Relaxed structures: RaCa2As2

Films of RaCa2As2 with (11-20) faces were cut to different thicknesses. Each has the bulk's composition, and bare surfaces. Indices refer to the conventional cell of the ordered crystal (P-3m1). The in-plane lattice was held at the bulk's, and all atoms relaxed.

The (11-20) surface of RaCa2As2 (P-3m1), 4.9 Å film, relaxed in HSE06:
10
Lattice="8.1947 0 0 0 8.5151 0 0 0 15.4329" pbc="T T F"
Ca 5.09 1.349 6.535
Ca 3.104 7.166 6.535
As 2.166 1.394 6.678
Ra 0 4.258 6.728
As 6.028 7.122 6.678
Ra 0 0 8.705
As 6.028 2.864 8.755
As 2.166 5.651 8.755
Ca 3.104 2.908 8.897
Ca 5.09 5.607 8.897

The (11-20) surface of RaCa2As2 (P-3m1), 4.9 Å film, relaxed in PBEsol:
10
Lattice="8.0793 0 0 0 8.4278 0 0 0 15.4329" pbc="T T F"
Ca 5.025 1.347 6.523
Ca 3.055 7.081 6.523
As 2.13 1.382 6.694
Ra 0 4.214 6.722
As 5.949 7.046 6.694
Ra 0 0 8.711
As 5.949 2.832 8.739
As 2.13 5.596 8.739
Ca 3.055 2.867 8.909
Ca 5.025 5.561 8.909

The (11-20) surface of RaCa2As2 (P-3m1), 4.9 Å film, relaxed in r2SCAN:
10
Lattice="8.2069 0 0 0 8.5038 0 0 0 15.4329" pbc="T T F"
Ca 5.093 1.349 6.53
Ca 3.114 7.155 6.53
As 2.18 1.388 6.691
Ra 0 4.252 6.715
As 6.027 7.116 6.691
Ra 0 0 8.718
As 6.027 2.864 8.742
As 2.18 5.64 8.742
Ca 3.114 2.903 8.903
Ca 5.093 5.601 8.903

The (11-20) surface of RaCa2As2 (P-3m1), 7.3 Å film, relaxed in HSE06:
15
Lattice="8.1947 0 0 0 8.5151 0 0 0 17.8658" pbc="T T F"
As 2.241 1.483 6.52
As 5.954 7.032 6.52
Ca 5.147 1.276 6.568
Ra 0 4.258 6.632
Ca 3.047 7.239 6.568
Ra 0 0 8.933
Ca 3.026 2.81 8.933
As 6.139 2.856 8.933
As 2.055 5.659 8.933
Ca 5.169 5.705 8.933
Ra 0 4.258 11.234
Ca 5.147 1.276 11.298
As 2.241 1.483 11.346
As 5.954 7.032 11.346
Ca 3.047 7.239 11.298

The (11-20) surface of RaCa2As2 (P-3m1), 7.3 Å film, relaxed in PBEsol:
15
Lattice="8.0793 0 0 0 8.4278 0 0 0 17.8658" pbc="T T F"
As 2.198 1.465 6.548
As 5.882 6.963 6.548
Ca 5.081 1.273 6.576
Ca 2.998 7.155 6.576
Ra 0 4.214 6.653
Ra 0 0 8.933
Ca 2.985 2.782 8.933
As 6.057 2.822 8.933
As 2.022 5.606 8.933
Ca 5.094 5.646 8.933
Ra 0 4.214 11.212
Ca 5.081 1.273 11.29
As 2.198 1.465 11.318
As 5.882 6.963 11.318
Ca 2.998 7.155 11.29

The (11-20) surface of RaCa2As2 (P-3m1), 7.3 Å film, relaxed in r2SCAN:
15
Lattice="8.2069 0 0 0 8.5038 0 0 0 17.8658" pbc="T T F"
As 2.254 1.475 6.537
As 5.953 7.029 6.537
Ca 5.15 1.28 6.567
Ra 0 4.252 6.623
Ca 3.057 7.224 6.567
Ra 0 0 8.933
Ca 3.037 2.815 8.933
As 6.138 2.849 8.933
As 2.069 5.655 8.933
Ca 5.17 5.688 8.933
Ra 0 4.252 11.243
Ca 5.15 1.28 11.298
As 2.254 1.475 11.329
As 5.953 7.029 11.329
Ca 3.057 7.224 11.298

The (11-20) surface of RaCa2As2 (P-3m1), 9.7 Å film, relaxed in HSE06:
20
Lattice="8.1947 0 0 0 8.5151 0 0 0 20.2987" pbc="T T F"
Ca 5.103 1.319 6.544
Ca 3.091 7.196 6.544
As 2.211 1.444 6.581
As 5.983 7.071 6.581
Ra 0 4.258 6.658
Ra 0 0 8.776
As 6.078 2.855 8.834
As 2.117 5.661 8.834
Ca 2.984 2.836 8.97
Ca 5.211 5.679 8.97
Ca 5.211 1.422 11.328
Ca 2.984 7.093 11.328
As 2.117 1.403 11.465
Ra 0 4.258 11.523
As 6.078 7.112 11.465
Ra 0 0 13.641
As 5.983 2.813 13.717
As 2.211 5.702 13.717
Ca 3.091 2.938 13.755
Ca 5.103 5.577 13.755

The (11-20) surface of RaCa2As2 (P-3m1), 9.7 Å film, relaxed in PBEsol:
20
Lattice="8.0793 0 0 0 8.4278 0 0 0 20.2987" pbc="T T F"
Ca 5.041 1.315 6.564
As 2.175 1.43 6.625
As 5.904 6.998 6.625
Ca 3.038 7.113 6.564
Ra 0 4.214 6.686
Ra 0 0 8.801
As 6.004 2.825 8.848
As 2.076 5.603 8.848
Ca 2.942 2.808 8.989
Ca 5.137 5.619 8.989
Ca 5.137 1.406 11.31
Ca 2.942 7.022 11.31
As 2.076 1.389 11.451
Ra 0 4.214 11.498
As 6.004 7.039 11.451
Ra 0 0 13.612
As 5.904 2.784 13.674
Ca 3.038 2.899 13.735
Ca 5.041 5.529 13.735
As 2.175 5.644 13.674

The (11-20) surface of RaCa2As2 (P-3m1), 9.7 Å film, relaxed in r2SCAN:
20
Lattice="8.2069 0 0 0 8.5038 0 0 0 20.2987" pbc="T T F"
Ca 5.108 1.321 6.545
Ca 3.099 7.183 6.545
As 2.226 1.44 6.598
Ra 0 4.252 6.649
As 5.981 7.064 6.598
Ra 0 0 8.785
As 6.077 2.85 8.836
As 2.13 5.654 8.836
Ca 2.994 2.835 8.975
Ca 5.213 5.668 8.975
Ca 5.213 1.417 11.323
Ca 2.994 7.087 11.323
As 2.13 1.402 11.462
Ra 0 4.252 11.513
As 6.077 7.101 11.462
Ra 0 0 13.649
As 5.981 2.812 13.7
As 2.226 5.692 13.7
Ca 3.099 2.931 13.754
Ca 5.108 5.573 13.754
